Relaxed crystal structures

NiRu3As6P2 (P2/m), relaxed in r2SCAN:
{"group": "P2/m", "cell": {"a": 5.289, "b": 3.015, "c": 12.109, "beta": 90.84}, "sites": [["Ni", "1a", 0, 0, 0], ["Ru", "1c", 0, 0, 0.5], ["Ru", "2n", 0.483, 0.5, 0.7504], ["As", "2m", 0.1637, 0, 0.1862], ["As", "2n", 0.3152, 0.5, 0.9364], ["As", "2n", 0.3296, 0.5, 0.4322], ["P", "2m", 0.1724, 0, 0.683]]}

Ni7AsP2 (I4/mmm), relaxed in r2SCAN:
{"group": "I4/mmm", "cell": {"a": 3.638, "c": 17.325}, "sites": [["Ni", "2a", 0, 0, 0], ["Ni", "4d", 0, 0.5, 0.25], ["Ni", "8g", 0, 0.5, 0.1006], ["As", "2b", 0, 0, 0.5], ["P", "4e", 0, 0, 0.1727]]}

Ni7AsP2 (Cc), relaxed in r2SCAN:
{"group": "Cc", "cell": {"a": 7.374, "b": 12.63, "c": 4.896, "beta": 91.03}, "sites": [["Ni", "4a", 0, 0.0349, 0], ["Ni", "4a", 0.0177, 0.1686, 0.6076], ["Ni", "4a", 0.0301, 0.3759, 0.707], ["Ni", "4a", 0.199, 0.4371, 0.212], ["Ni", "4a", 0.2114, 0.2435, 0.0023], ["Ni", "4a", 0.3229, 0.0755, 0.7632], ["Ni", "4a", 0.3281, 0.2717, 0.5082], ["As", "4a", 0.2292, 0.0972, 0.2991], ["P", "4a", 0.0224, 0.2997, 0.3063], ["P", "4a", 0.3152, 0.4032, 0.8103]]}

Ni8As2P (C2/m), relaxed in r2SCAN:
{"group": "C2/m", "cell": {"a": 12.765, "b": 3.753, "c": 5.723, "beta": 114.28}, "sites": [["Ni", "4i", 0.0855, 0, 0.4306], ["Ni", "4i", 0.166, 0, 0.9385], ["Ni", "4i", 0.3082, 0, 0.7133], ["Ni", "4i", 0.4715, 0, 0.1805], ["As", "4i", 0.3255, 0, 0.3264], ["P", "2a", 0, 0, 0]]}

Ni7Ru (Fm-3m), relaxed in r2SCAN:
{"group": "Fm-3m", "cell": {"a": 7.085}, "sites": [["Ni", "4a", 0, 0, 0], ["Ni", "24d", 0, 0.25, 0.25], ["Ru", "4b", 0.5, 0.5, 0.5]]}

Ni7Ru (Fm-3m), relaxed in OFR2:
{"group": "Fm-3m", "cell": {"a": 7.029}, "sites": [["Ni", "4a", 0, 0, 0], ["Ni", "24d", 0, 0.25, 0.25], ["Ru", "4b", 0.5, 0.5, 0.5]]}

NiRu5 (Amm2), relaxed in r2SCAN:
{"group": "Amm2", "cell": {"a": 4.219, "b": 2.691, "c": 13.8}, "sites": [["Ni", "2a", 0, 0, 0], ["Ru", "2a", 0, 0, 0.3329], ["Ru", "2a", 0, 0, 0.6652], ["Ru", "2b", 0.5, 0, 0.2215], ["Ru", "2b", 0.5, 0, 0.5522], ["Ru", "2b", 0.5, 0, 0.8907]]}

NiRu5 (P-62m), relaxed in r2SCAN:
{"group": "P-62m", "cell": {"a": 4.612, "c": 4.243}, "sites": [["Ni", "1a", 0, 0, 0], ["Ru", "2c", "1/3", "2/3", 0], ["Ru", "3g", 0.3235, 0, 0.5]]}

Ru3P2 (P-4m2), relaxed in r2SCAN:
{"group": "P-4m2", "cell": {"a": 3.301, "c": 6.389}, "sites": [["Ru", "1a", 0, 0, 0], ["Ru", "2g", 0, 0.5, 0.3665], ["P", "2g", 0, 0.5, 0.7444]]}

Ru3P2 (P-3), relaxed in r2SCAN:
{"group": "P-3", "cell": {"a": 6.563, "c": 5.557}, "sites": [["Ru", "1a", 0, 0, 0], ["Ru", "2d", "1/3", "2/3", 0.028], ["Ru", "6g", 0.033, 0.3563, 0.664], ["P", "6g", 0.0336, 0.3427, 0.2378]]}
